Relaxed surfaces of SbAl (Pa-3)

Miller indices refer to the conventional cell with roughly a = 7.5 Å. A slab's termination, or an adsorbate's site, needn't be the most stable one. Unless it was free, the lattice is the bulk crystal's, which may come from another functional.

A (100) slab (16 Al and 16 Sb atoms), relaxed in r2SCAN+rVV10:
32
Lattice="7.532 0 0 0 7.532 0 0 0 27.1987" pbc="T T F"
Sb 1.176 0.987 6.852
Sb 2.59 4.753 6.852
Al 6.939 2.365 8.136
Al 4.359 6.131 8.136
Al 2.524 2.627 8.472
Al 1.242 6.393 8.472
Sb 4.75 1.142 8.823
Sb 6.548 4.908 8.823
Sb 1.072 2.654 10.843
Sb 2.694 6.42 10.843
Al 6.317 1.162 11.066
Al 4.981 4.928 11.066
Al 2.61 1.135 12.365
Al 1.156 4.901 12.365
Sb 4.831 2.699 12.591
Sb 6.467 6.465 12.591
Sb 1.065 1.067 14.608
Sb 2.701 4.833 14.608
Al 6.376 2.631 14.834
Al 4.922 6.397 14.834
Al 2.551 2.604 16.132
Al 1.215 6.37 16.132
Sb 4.838 1.112 16.356
Sb 6.46 4.878 16.356
Sb 0.984 2.624 18.376
Sb 2.782 6.39 18.376
Al 6.29 1.139 18.727
Al 5.008 4.905 18.727
Al 3.173 1.401 19.063
Al 0.593 5.167 19.063
Sb 4.942 2.779 20.347
Sb 6.356 6.545 20.347

A (111) slab (24 Al and 24 Sb atoms), relaxed in r2SCAN+rVV10 with the first 18 atoms held:
48
Lattice="10.6519 0 0 5.3259 9.2248 0 0 0 27.0391" pbc="T T F"
Al 0 0 11.202
Al 10.652 6.15 11.489
Sb 12.169 3.951 11.965
Sb 7.989 5.936 11.965
Sb 11.798 8.563 11.965
Al 4.321 0.58 12.843
Al 7.989 3.452 12.843
Al 3.668 5.192 12.843
Sb 5.326 3.075 13.203
Sb 0 0 13.836
Al 11.657 2.495 14.197
Al 6.984 7.107 14.197
Al 13.315 8.847 14.197
Sb 9.506 3.737 15.075
Sb 13.315 6.364 15.075
Sb 9.135 8.349 15.075
Al 10.652 6.15 15.551
Al 5.326 3.075 15.837
Sb 11.858 2.311 7.444
Sb 6.725 7.025 7.444
Sb 13.373 9.114 7.444
Al 0 0 8.083
Sb 5.326 3.075 8.742
Sb 10.652 6.15 8.735
Al 10.713 3.58 9.386
Al 8.396 7.381 9.386
Al 12.846 7.488 9.386
Al 6.991 1.182 9.532
Al 2.854 2.58 9.532
Al 6.133 5.463 9.532
Sb 2.636 0.317 10.84
Sb 9.06 2.124 10.84
Sb 4.282 6.784 10.84
Sb 6.918 0.951 16.199
Sb 2.69 2.758 16.199
Sb 6.369 5.516 16.199
Al 2.472 0.495 17.508
Al 8.987 1.893 17.508
Al 4.519 6.836 17.508
Al 8.457 4.812 17.653
Al 12.908 4.918 17.653
Al 10.59 8.719 17.653
Sb 0 0 18.297
Sb 10.652 6.15 18.305
Al 5.326 3.075 18.956
Sb 4.12 0.763 19.595
Sb 7.931 3.186 19.595
Sb 3.927 5.275 19.595

A (210) slab (32 Al and 32 Sb atoms), relaxed in r2SCAN+rVV10:
64
Lattice="7.532 0 0 0 16.8421 0 0 0 27.9757" pbc="T T F"
Al 7.405 5.211 8.252
Al 3.893 13.632 8.252
Sb 0.969 2.779 8.48
Sb 1.439 7.23 8.468
Sb 2.797 11.2 8.48
Sb 2.327 15.651 8.468
Al 2.532 4.895 9.145
Al 1.234 13.316 9.145
Sb 4.762 1.466 9.151
Sb 5.046 5.596 9.186
Sb 6.536 9.887 9.151
Sb 6.252 14.017 9.186
Al 6.32 3.331 10.165
Al 4.978 11.752 10.165
Al 5.129 8.033 10.479
Al 6.169 16.454 10.479
Al 2.605 2.122 10.661
Al 1.161 10.543 10.661
Al 1.168 6.711 11.12
Al 2.598 15.132 11.12
Sb 0.964 0.244 11.825
Sb 2.802 8.665 11.825
Sb 2.69 4.563 12.011
Sb 1.076 12.984 12.011
Sb 6.472 7.202 12.587
Sb 4.826 15.623 12.587
Sb 6.436 3.059 12.833
Sb 4.862 11.48 12.833
Al 4.939 5.138 13.452
Al 6.359 13.559 13.452
Al 4.885 1.128 13.918
Al 6.413 9.549 13.918
Al 1.119 3.924 14.058
Al 2.647 12.345 14.058
Al 2.593 8.336 14.523
Al 1.173 16.757 14.523
Sb 2.67 1.994 15.143
Sb 1.096 10.415 15.143
Sb 1.06 6.272 15.389
Sb 2.706 14.693 15.389
Sb 6.456 0.489 15.965
Sb 4.842 8.91 15.965
Sb 4.73 4.809 16.151
Sb 6.568 13.23 16.151
Al 6.364 6.763 16.856
Al 4.934 15.184 16.856
Al 6.371 2.93 17.315
Al 4.927 11.351 17.315
Al 2.403 5.441 17.496
Al 1.363 13.862 17.496
Al 2.554 1.721 17.81
Al 1.212 10.142 17.81
Al 6.298 0.157 18.831
Sb 0.996 3.587 18.825
Sb 2.486 7.878 18.789
Al 5 8.578 18.831
Sb 2.77 12.008 18.825
Sb 1.28 16.299 18.789
Sb 4.735 2.274 19.496
Sb 6.093 6.244 19.508
Sb 6.563 10.695 19.496
Sb 5.205 14.665 19.508
Al 0.127 8.263 19.724
Al 3.639 16.684 19.724
